Relaxed point defects in IrBiS (P213)

Each is one defect in a periodic cell, named by the atoms that it adds and removes. Nearby atoms may have rearranged, and its site needn't be the most stable one. Unless it was free, the lattice is the bulk crystal's, which may come from another functional.

One interstitial H atom (Bi16HIr16S16, charge -1), loosely relaxed in r2SCAN:
49
Lattice="6.1852 -6.1852 -6.1852 6.1852 6.1852 -6.1852 6.1852 -6.1852 6.1852" pbc="T T T"
Bi 13.158 -0.841 -10.11
Bi 10.114 -2.275 -8.643
S 11.587 0.704 -8.574
Bi 8.464 -5.334 -7.021
Bi 8.464 0.808 -7.047
S 13.076 -2.381 -6.948
Ir 12.211 -0.153 -6.359
Ir 9.143 -2.836 -6.273
Ir 15.315 -2.985 -6.065
Ir 9.123 3.23 -6.072
S 9.974 -0.728 -5.54
Bi 11.476 -3.888 -5.44
H 8.59 -3.276 -4.814
Bi 13.142 -7.01 -3.931
S 14.681 -3.825 -3.865
Bi 6.959 -0.882 -3.933
Bi 13.131 -0.824 -3.924
S 8.556 2.309 -3.854
Ir 15.568 -6.037 -3.318
S 8.399 -4.035 -3.29
Ir 9.368 0.102 -3.281
Ir 9.404 -6.157 -3.18
Ir 12.441 -3.256 -2.999
Ir 6.332 2.922 -3.027
Ir 6.202 -3.269 -2.904
S 11.622 -5.496 -2.389
S 5.444 0.708 -2.415
S 11.62 0.711 -2.387
Bi 10.063 -8.552 -2.302
Bi 3.813 -2.285 -2.315
Bi 10.052 -2.294 -2.287
S 13.084 -8.543 -0.773
Bi 8.473 -5.405 -0.769
S 13.071 -2.363 -0.76
Bi 8.448 0.785 -0.838
S 6.87 -2.348 -0.708
Ir 12.236 -6.347 -0.175
Ir 6.02 -0.136 -0.161
Ir 12.241 -0.144 -0.167
Ir 9.155 -2.947 0.135
S 10.013 -6.976 0.733
S 3.777 -0.721 0.696
S 9.993 -0.737 0.687
Bi 11.568 -10.096 0.795
Bi 5.362 -3.909 0.781
Bi 11.569 -3.921 0.756
S 8.529 -3.854 2.319
Ir 9.373 -6.066 2.928
Ir 6.293 -3.257 3.213

One interstitial H atom (Bi16HIr16S16, atomic moments summing to 0.8 μB), loosely relaxed in r2SCAN:
49
Lattice="6.1852 -6.1852 -6.1852 6.1852 6.1852 -6.1852 6.1852 -6.1852 6.1852" pbc="T T T"
Bi 13.148 -0.837 -10.112
Bi 10.094 -2.276 -8.632
S 11.592 0.704 -8.57
Bi 8.465 -5.343 -7.024
Bi 8.458 0.807 -7.038
S 13.082 -2.382 -6.941
Ir 12.21 -0.161 -6.354
Ir 9.144 -2.85 -6.25
Ir 15.326 -2.979 -6.065
Ir 9.122 3.229 -6.068
S 9.978 -0.729 -5.539
Bi 11.5 -3.89 -5.446
H 8.616 -3.386 -4.783
Bi 13.132 -7.002 -3.93
S 14.69 -3.828 -3.863
Bi 6.952 -0.86 -3.925
Bi 13.133 -0.821 -3.919
S 8.541 2.321 -3.851
S 8.422 -4.004 -3.376
Ir 15.559 -6.035 -3.303
Ir 9.366 0.11 -3.276
Ir 9.378 -6.107 -3.199
Ir 12.448 -3.252 -2.999
Ir 6.316 2.921 -3.013
Ir 6.235 -3.272 -2.909
S 11.617 -5.481 -2.392
S 5.439 0.711 -2.408
S 11.618 0.72 -2.392
Bi 10.057 -8.525 -2.311
Bi 3.824 -2.291 -2.314
Bi 10.074 -2.273 -2.277
S 13.088 -8.539 -0.783
S 13.073 -2.366 -0.757
Bi 8.445 0.789 -0.835
Bi 8.469 -5.423 -0.743
S 6.87 -2.362 -0.715
Ir 12.228 -6.352 -0.181
Ir 6.019 -0.146 -0.166
Ir 12.234 -0.148 -0.173
Ir 9.147 -2.959 0.132
S 10.006 -6.969 0.722
S 3.779 -0.731 0.702
S 9.985 -0.737 0.685
Bi 11.576 -10.099 0.79
Bi 5.358 -3.915 0.78
Bi 11.569 -3.925 0.757
S 8.521 -3.851 2.324
Ir 9.376 -6.064 2.926
Ir 6.289 -3.253 3.207

One interstitial H atom (Bi36HIr36S36, charge +1), relaxed in r2SCAN:
109
Lattice="0 -6.1852 -12.3703 -12.3703 0 6.1852 -6.1852 12.3703 0" pbc="T T T"
Bi -5.385 -0.799 -10.084
Bi -5.394 5.379 -10.093
S -3.818 -3.821 -10.006
S -3.821 2.358 -10.009
Ir -2.957 0.13 -9.413
Ir -9.14 6.319 -9.413
Ir -6.046 -3.228 -9.147
Ir -6.048 2.954 -9.147
S -6.921 6.909 -8.55
S -6.915 -5.459 -8.545
Bi -8.472 -2.295 -8.483
Bi -2.289 -2.295 -8.483
S -6.911 0.723 -8.547
Bi -8.467 3.897 -8.475
Bi -10.075 -5.386 -6.991
Bi -10.08 0.804 -6.992
Bi -3.888 0.797 -6.988
Bi -10.077 6.988 -6.988
S -11.641 -2.366 -6.92
S -5.451 -2.361 -6.925
S -11.641 3.825 -6.909
S -5.465 3.807 -6.916
Ir -12.509 -0.136 -6.324
Ir -6.32 -0.134 -6.327
Ir -12.507 6.049 -6.323
Ir -6.357 6.041 -6.302
Ir -9.41 -2.96 -6.057
Ir -3.225 -2.958 -6.055
Ir -15.599 3.223 -6.054
Ir -9.413 3.228 -6.05
Ir -3.227 3.223 -6.054
S -14.738 -0.735 -5.459
S -8.554 -0.723 -5.474
S -2.362 -0.733 -5.46
S -14.741 5.451 -5.459
S -8.561 5.452 -5.454
Bi -13.171 -3.891 -5.392
Bi -6.977 -3.89 -5.4
Bi -13.172 2.291 -5.384
Bi -6.987 2.288 -5.383
Bi -6.988 8.481 -5.383
Bi -11.584 -0.79 -3.902
Bi -5.374 -0.789 -3.907
Bi -11.571 5.388 -3.898
Bi -5.393 5.384 -3.883
S -10.012 -3.829 -3.824
S -10.007 2.375 -3.819
S -3.816 2.363 -3.82
S -10.003 8.552 -3.819
Ir -2.95 0.132 -3.226
Ir -9.162 0.168 -3.237
Ir -15.336 6.305 -3.232
Ir -9.142 6.316 -3.229
Ir -12.231 -3.229 -2.966
Ir -12.231 2.958 -2.96
Ir -6.046 2.956 -2.959
Ir -6.042 9.144 -2.967
Ir -12.227 9.152 -2.972
Bi -8.46 -2.239 -2.407
S -13.1 0.724 -2.359
S -6.908 0.731 -2.361
S -13.098 6.909 -2.361
S -6.913 6.911 -2.358
Bi -14.661 3.878 -2.302
Bi -8.472 3.894 -2.292
Bi -8.47 10.076 -2.294
Bi -10.079 0.805 -0.799
Bi -3.885 0.801 -0.801
Bi -16.316 6.877 -0.816
Bi -10.062 6.979 -0.8
Bi -3.889 6.981 -0.801
H -14.613 8.435 -0.843
S -11.632 -2.381 -0.748
S -11.641 3.823 -0.731
S -5.455 3.821 -0.733
S -11.637 10.017 -0.742
S -5.457 10.005 -0.739
Ir -12.5 -0.14 -0.137
Ir -6.316 -0.136 -0.138
Ir -12.496 6.046 -0.128
Ir -6.321 6.049 -0.137
Ir -6.323 12.236 -0.144
Ir -9.408 3.225 0.135
Ir -3.227 3.227 0.134
Ir -15.53 9.346 0.064
Ir -9.408 9.409 0.134
S -8.537 -0.741 0.708
S -14.73 5.448 0.735
S -8.547 5.448 0.729
S -8.551 11.636 0.725
Bi -13.169 2.29 0.797
Bi -6.98 2.295 0.798
Bi -6.981 8.477 0.798
Bi -13.058 8.466 0.854
Bi -11.573 -0.793 2.291
Bi -11.563 5.377 2.296
Bi -11.566 11.587 2.295
S -10 2.36 2.367
S -16.17 8.534 2.358
S -9.987 8.552 2.377
Ir -9.142 0.125 2.953
Ir -15.326 6.31 2.956
Ir -9.139 6.315 2.959
Ir -12.233 2.951 3.224
Ir -12.222 9.164 3.261
S -13.097 0.723 3.825
S -13.097 6.905 3.833
Bi -14.659 3.886 3.892
Bi -14.661 10.08 3.895
